Relaxed structures: Im-3m V(100) on Cmcm InBr(010)

5 cells of V(100) on 2 of InBr(010), with [012] along [10-1]; the film is strained by −3.6% and −4.5% in the plane and +3.9% along its normal. The learned potential PET-MAD placed the film on the substrate, for up to three pairs of terminations. DFT then relaxed up to 6 Å on each side of the interface, with the rest of the substrate held and the rest of the film rigid, and the same atoms of each slab alone.

The interface (Br16In16V40), relaxed in r2SCAN+rVV10:
72
Lattice="4.4992 4.5398 0 -4.4992 4.5398 0 0 0 48" pbc="T T F"
In 0.002 3.402 6.781
In 0.002 7.942 6.781
Br -2.25 5.682 7.369
Br 2.249 5.682 7.369
Br 0 3.412 9.772
Br 0 7.952 9.772
In -2.249 5.678 10.352
In 2.25 5.678 10.352
In -2.25 3.405 12.924
In 2.25 3.405 12.924
Br 0 1.135 13.518
Br 0 5.675 13.518
Br -2.25 3.405 15.909
Br 2.25 3.405 15.909
In 0 1.135 16.503
In 0 5.675 16.503
In 0 3.405 19.032
In 0 7.945 19.032
Br -2.25 5.675 19.626
Br 2.25 5.675 19.626
Br 0 3.405 22.017
Br 0 7.945 22.017
In -2.25 5.675 22.611
In 2.25 5.675 22.611
In 2.123 3.399 24.988
Br -0.098 1.429 25.418
In -2.56 3.587 25.459
Br -0.055 5.528 25.782
Br 2.746 4.26 28.231
In -2.968 4.108 28.521
In 0.191 6.082 28.471
Br -0.199 2.742 28.734
V 1.371 4.025 30.413
V -1.077 4.743 30.52
V 2.571 6.41 30.455
V -0.655 7.788 30.458
V 0.915 1.371 30.6
V -3.006 3.882 31.915
V 0.593 5.799 32.01
V 3.33 4.907 32.067
V -2.037 6.718 32.075
V -0.266 3.018 32.15
V 0.66 1.229 33.604
V -2.127 2.145 33.563
V 1.497 3.987 33.638
V -1.183 4.847 33.568
V -0.296 7.614 33.557
V -3.008 3.974 35.141
V 0.603 5.793 35.143
V -0.3 3.075 35.16
V 3.298 4.886 35.16
V -2.086 6.688 35.166
V 0.602 1.26 36.699
V -2.098 2.168 36.699
V 1.502 3.984 36.699
V -1.198 4.892 36.699
V -0.298 7.616 36.699
V -0.299 3.074 38.273
V -2.999 3.982 38.273
V 3.3 4.89 38.273
V 0.601 5.798 38.273
V -2.099 6.706 38.273
V 0.6 1.255 39.811
V -2.1 2.163 39.811
V 1.499 3.979 39.811
V -1.2 4.887 39.811
V -0.3 7.611 39.811
V -0.305 3.065 41.24
V -3.004 3.973 41.24
V 3.294 4.881 41.24
V 0.595 5.789 41.24
V -2.104 6.697 41.24

The strained slab of Im-3m V(100) alone (V40), relaxed in r2SCAN+rVV10:
40
Lattice="4.4992 4.5398 0 -4.4992 4.5398 0 0 0 24" pbc="T T F"
V 0.556 1.332 6.678
V -2.143 2.24 6.678
V 1.456 4.056 6.678
V -1.244 4.964 6.678
V -0.344 7.688 6.678
V -0.339 3.154 8.102
V -3.038 4.062 8.102
V 3.26 4.97 8.102
V 0.561 5.878 8.102
V -2.139 6.786 8.102
V 0.563 1.341 9.633
V -2.137 2.249 9.633
V 1.463 4.065 9.633
V -1.237 4.973 9.633
V -0.337 7.697 9.633
V -0.335 3.159 11.223
V -3.035 4.067 11.223
V 3.264 4.975 11.223
V 0.564 5.883 11.223
V -2.135 6.791 11.223
V 0.565 1.344 12.754
V -2.134 2.252 12.754
V 1.465 4.068 12.754
V -1.235 4.976 12.754
V -0.335 7.7 12.754
V -0.336 3.158 14.329
V -3.036 4.066 14.329
V 3.263 4.974 14.329
V 0.564 5.882 14.329
V -2.136 6.79 14.329
V 0.563 1.339 15.867
V -2.137 2.247 15.867
V 1.462 4.062 15.867
V -1.237 4.97 15.867
V -0.337 7.694 15.867
V -0.342 3.149 17.296
V -3.041 4.057 17.296
V 3.258 4.965 17.296
V 0.558 5.873 17.296
V -2.141 6.781 17.296
